Relaxed point defects in Ba2Ti3O8 (C2/m)

Each is one defect in a periodic cell, named by the atoms that it adds and removes. Nearby atoms may have rearranged, and its site needn't be the most stable one. Unless it was free, the lattice is the bulk crystal's, which may come from another functional.

Nb in place of one Ti atom (Ba10NbO40Ti14, charge +1), relaxed in r2SCAN:
65
Lattice="-7.98 -3.0911 4.8628 2.7188 -3.0911 9.7548 -6.2262 9.2733 -0.0097" pbc="T T T"
O -1.337 1.319 0.527
O -5.808 3.116 1.923
O -5.847 6.177 2.345
Ti -7.082 4.686 2.424
Ti -7.116 7.583 2.426
O -2.158 3.136 2.478
O -8.357 6.174 2.507
O -2.193 0.056 2.943
Ba -4.232 3.084 4.025
Ba -10.459 6.165 4.013
O -6.687 -1.762 4.271
O -0.466 -1.334 4.272
O -6.678 1.758 4.276
O -6.666 4.422 4.283
Ti -7.981 3.092 4.838
Ti -1.772 -0.046 4.93
O -3.048 1.325 5.447
O -9.28 1.77 5.429
O -9.271 4.431 5.446
O -3.052 4.842 5.443
O -3.066 -1.345 5.45
Ba -5.504 -0.003 5.701
Ba -11.73 3.08 5.703
Ba -5.512 6.192 5.707
O -7.529 -3.018 6.778
O -1.328 -0.024 6.804
O -7.564 3.072 6.805
O -7.576 0.047 7.249
O -7.602 6.184 7.228
Ti -2.644 -1.629 7.336
Nb -8.856 -1.46 7.292
Ti -8.854 1.581 7.297
Ti -2.645 1.639 7.305
Ti -2.627 4.543 7.269
Ti -8.848 4.743 7.289
O -3.884 -3.091 7.393
O -3.889 3.086 7.365
O -3.931 -0.013 7.807
O -10.143 3.066 7.792
O -3.932 6.146 7.803
Ba -5.966 -3.108 8.912
Ba 0.237 0.017 8.884
Ba -5.968 3.102 8.892
O -8.435 4.425 9.149
O -8.4 -1.772 9.199
O -2.207 -1.332 9.171
O -2.213 1.335 9.156
O -8.418 1.77 9.165
Ti -3.519 0.013 9.738
Ti -9.706 3.097 9.754
O -4.808 -1.33 10.328
O -4.817 1.337 10.321
O -11.033 4.414 10.319
O -4.789 4.849 10.344
Ba -1.045 -3.102 10.577
Ba -7.251 0.024 10.6
O -9.3 3.079 11.662
O -3.132 -3.092 12.097
O -9.361 -0.007 12.085
Ti -4.384 -4.54 12.173
Ti -4.383 -1.635 12.176
O -5.636 -3.092 12.253
O -5.684 0.008 12.687
O -10.175 1.746 14.026
Ti -11.458 3.044 14.547

Nb in place of one Ti atom (Ba10NbO40Ti14, charge -1), loosely relaxed in r2SCAN:
65
Lattice="-7.98 -3.0911 4.8628 2.7188 -3.0911 9.7548 -6.2262 9.2733 -0.0097" pbc="T T T"
O -1.329 1.314 0.525
O -5.808 3.098 1.927
O -5.82 6.165 2.346
Ti -7.082 4.695 2.437
Ti -7.115 7.583 2.437
O -2.213 3.146 2.482
O -8.38 6.153 2.527
O -2.201 0.023 2.965
Ba -4.248 3.083 4.03
Ba -10.464 6.154 4.008
O -6.696 -1.775 4.276
O -0.431 -1.341 4.288
O -6.652 1.741 4.292
O -6.66 4.417 4.299
Ti -1.778 -0.07 4.917
Ti -7.964 3.076 4.872
O -3.066 -1.363 5.441
O -9.272 1.751 5.427
O -9.29 4.414 5.438
O -3.057 4.829 5.438
O -3.053 1.316 5.455
Ba -5.484 -0.035 5.705
Ba -11.717 3.037 5.723
Ba -5.506 6.166 5.723
O -7.523 -3.066 6.777
O -1.337 -0.063 6.814
O -7.553 3.095 6.798
O -7.574 6.178 7.244
Ti -2.622 -1.652 7.347
Nb -8.851 -1.456 7.297
O -7.514 0.058 7.256
Ti -8.853 1.511 7.309
Ti -2.643 1.642 7.307
Ti -2.634 4.553 7.267
Ti -8.858 4.719 7.289
O -3.905 -3.099 7.386
O -3.906 3.075 7.373
O -3.933 -0.022 7.821
O -10.152 3.109 7.81
O -3.93 6.082 7.813
Ba -5.962 -3.106 8.908
Ba 0.231 0.006 8.902
Ba -5.988 3.082 8.894
O -8.395 -1.775 9.211
O -2.21 -1.347 9.19
O -2.202 1.321 9.164
O -8.432 1.755 9.176
O -8.414 4.42 9.171
Ti -3.528 0.009 9.742
Ti -9.719 3.11 9.738
Ti -3.475 6.09 9.71
O -4.829 -1.341 10.332
O -4.822 1.33 10.317
O -11.051 4.41 10.324
O -4.826 4.837 10.342
Ba -1.031 -3.102 10.594
Ba -7.246 0.023 10.599
O -9.316 3.074 11.671
O -3.108 -3.112 12.104
O -9.345 -0.022 12.089
Ti -4.366 -4.526 12.188
Ti -4.398 -1.622 12.188
O -5.655 -3.103 12.272
O -5.67 -0.024 12.689
O -10.153 1.724 14.047

Nb in place of one Ti atom (Ba10NbO40Ti14, charge +1), loosely relaxed in HSE06:
65
Lattice="-7.98 -3.0911 4.8628 2.7188 -3.0911 9.7548 -6.2262 9.2733 -0.0097" pbc="T T T"
O -1.34 1.317 0.536
O -5.809 3.121 1.917
O -5.86 6.174 2.335
Ti -7.076 4.676 2.425
Ti -7.117 7.571 2.427
O -2.142 3.131 2.488
O -8.341 6.174 2.519
O -2.193 0.068 2.948
Ba -4.22 3.083 4.02
Ba -10.451 6.167 4.011
O -6.686 -1.762 4.259
O -0.471 -1.332 4.263
O -6.68 1.758 4.267
O -6.666 4.416 4.277
Ti -7.981 3.087 4.839
Ti -1.778 -0.046 4.927
O -9.281 1.775 5.432
O -3.065 -1.338 5.454
O -3.044 1.325 5.46
O -9.266 4.429 5.453
O -3.054 4.844 5.455
Ba -5.513 -0.003 5.708
Ba -11.738 3.077 5.703
Ba -5.52 6.191 5.707
O -7.522 -2.994 6.771
O -1.328 -0.032 6.797
O -7.566 3.067 6.799
O -7.589 0.041 7.238
O -7.616 6.183 7.217
Ti -2.643 -1.625 7.34
Nb -8.85 -1.465 7.293
Ti -8.859 1.581 7.297
Ti -2.642 1.645 7.307
Ti -2.634 4.544 7.272
Ti -8.85 4.75 7.288
O -3.871 -3.09 7.4
O -3.875 3.086 7.384
O -3.932 -0.016 7.815
O -10.144 3.055 7.796
O -3.933 6.146 7.811
Ba -5.958 -3.1 8.908
Ba 0.243 0.017 8.887
Ba -5.963 3.104 8.893
O -2.213 1.331 9.149
O -8.442 4.422 9.141
O -8.398 -1.772 9.191
O -2.21 -1.332 9.164
O -8.421 1.773 9.158
Ti -3.523 0.014 9.734
Ti -9.708 3.096 9.756
O -4.806 -1.327 10.337
O -4.815 1.333 10.325
O -11.033 4.412 10.324
O -4.779 4.85 10.354
Ba -1.051 -3.103 10.578
Ba -7.258 0.024 10.598
O -9.301 3.077 11.655
O -3.145 -3.092 12.081
O -9.376 -0.005 12.077
Ti -4.381 -4.536 12.17
Ti -4.384 -1.64 12.175
O -5.623 -3.092 12.264
O -5.683 0.011 12.691
O -10.176 1.754 14.023
Ti -11.454 3.048 14.547

Nb in place of one Ti atom (Ba10NbO40Ti14, atomic moments summing to 0.9 μB), loosely relaxed in HSE06:
65
Lattice="-7.98 -3.0911 4.8628 2.7188 -3.0911 9.7548 -6.2262 9.2733 -0.0097" pbc="T T T"
O -1.305 1.294 0.522
O -5.809 3.134 1.913
O -5.858 6.172 2.324
Ti -7.079 4.7 2.416
Ti -7.118 7.6 2.428
O -2.218 3.001 2.47
O -8.347 6.171 2.505
O -2.17 -0.04 2.95
Ba -4.244 3.105 4.038
Ba -10.445 6.182 3.988
O -6.688 -1.777 4.282
O -0.449 -1.359 4.289
O -6.674 1.783 4.282
O -6.681 4.443 4.26
Ti -1.766 -0.071 4.923
Ti -7.995 3.113 4.856
O -3.039 1.32 5.439
O -9.269 1.783 5.42
O -9.313 4.439 5.434
O -3.049 4.867 5.441
O -3.064 -1.343 5.455
Ba -5.492 0.001 5.689
Ba -11.734 3.075 5.712
Ba -5.526 6.165 5.734
O -7.547 -3.126 6.773
O -1.325 -0.014 6.801
O -7.542 3.225 6.766
O -7.611 6.212 7.236
Ti -2.633 -1.659 7.344
Nb -8.845 -1.445 7.291
O -7.513 -0.074 7.254
Ti -8.859 1.555 7.302
Ti -2.631 1.642 7.291
Ti -2.637 4.554 7.251
Ti -8.862 4.702 7.287
O -3.878 -3.063 7.392
O -3.876 3.092 7.357
O -3.937 0.025 7.815
O -10.175 3.235 7.83
O -3.926 6.117 7.813
Ba -5.952 -3.114 8.888
Ba 0.238 0.014 8.908
Ba -5.969 3.092 8.872
O -2.205 1.34 9.142
O -8.406 -1.799 9.195
O -2.221 -1.324 9.172
O -8.449 1.788 9.177
O -8.398 4.44 9.167
Ti -3.529 0.028 9.723
Ti -9.703 3.144 9.739
Ti -3.472 6.094 9.701
O -4.803 -1.333 10.339
O -4.826 1.333 10.309
O -4.808 4.828 10.327
O -11.047 4.437 10.355
Ba -1.047 -3.079 10.603
Ba -7.257 0.014 10.577
O -9.317 3.116 11.669
O -3.137 -3.085 12.113
O -9.371 0 12.052
Ti -4.364 -4.53 12.194
Ti -4.402 -1.619 12.189
O -5.623 -3.076 12.297
O -5.676 0.006 12.675
O -10.158 1.736 14.01

Nb in place of one Ti atom (Ba10NbO40Ti14, charge -1), loosely relaxed in HSE06:
65
Lattice="-7.98 -3.0911 4.8628 2.7188 -3.0911 9.7548 -6.2262 9.2733 -0.0097" pbc="T T T"
O -1.258 1.32 0.541
O -5.834 3.052 1.925
O -5.842 6.155 2.335
Ti -7.071 4.799 2.425
Ti -7.116 7.73 2.431
O -2.348 3.141 2.475
O -8.349 6.154 2.504
O -2.211 -0.154 2.977
Ba -10.437 6.164 3.98
Ba -4.271 3.069 4.068
O -6.702 -1.807 4.26
O -0.394 -1.33 4.304
O -6.656 1.77 4.312
O -6.719 4.44 4.254
Ti -1.761 -0.079 4.936
Ti -7.972 3.076 4.911
O -3.037 1.289 5.446
O -9.328 4.406 5.44
O -3.086 4.857 5.447
O -3.018 -1.383 5.464
O -9.228 1.737 5.463
Ba -5.454 -0.055 5.672
Ba -11.718 3.049 5.738
Ba -5.54 6.153 5.744
O -7.502 -3.259 6.754
O -1.307 -0.028 6.812
O -7.515 3.271 6.766
Ti -2.669 4.566 7.249
Nb -8.844 -1.378 7.29
O -7.38 0.079 7.252
Ti -8.858 1.285 7.311
Ti -2.612 1.638 7.306
Ti -8.876 4.657 7.295
O -7.595 6.194 7.275
O -3.865 -3.07 7.402
Ti -2.609 -1.684 7.366
O -3.879 3.056 7.36
O -3.933 -0.025 7.829
O -3.964 5.988 7.83
O -10.214 3.318 7.853
Ba -5.948 -3.122 8.879
Ba 0.25 0.013 8.913
Ba -5.979 3.075 8.858
O -8.428 -1.767 9.173
O -2.204 -1.332 9.192
O -2.211 1.331 9.153
O -8.52 1.735 9.159
O -8.382 4.402 9.2
Ti -3.547 0.002 9.73
Ti -9.709 3.134 9.732
Ti -3.459 6.059 9.699
O -4.837 -1.339 10.328
O -4.811 1.329 10.316
O -4.852 4.841 10.321
O -11.054 4.434 10.37
Ba -1.027 -3.074 10.602
Ba -7.259 0.014 10.578
O -9.32 3.069 11.661
O -3.117 -3.097 12.113
O -9.368 -0.03 12.052
Ti -4.328 -4.466 12.182
Ti -4.437 -1.532 12.204
O -5.616 -3.084 12.308
O -5.712 -0.119 12.7
O -10.133 1.713 14.021
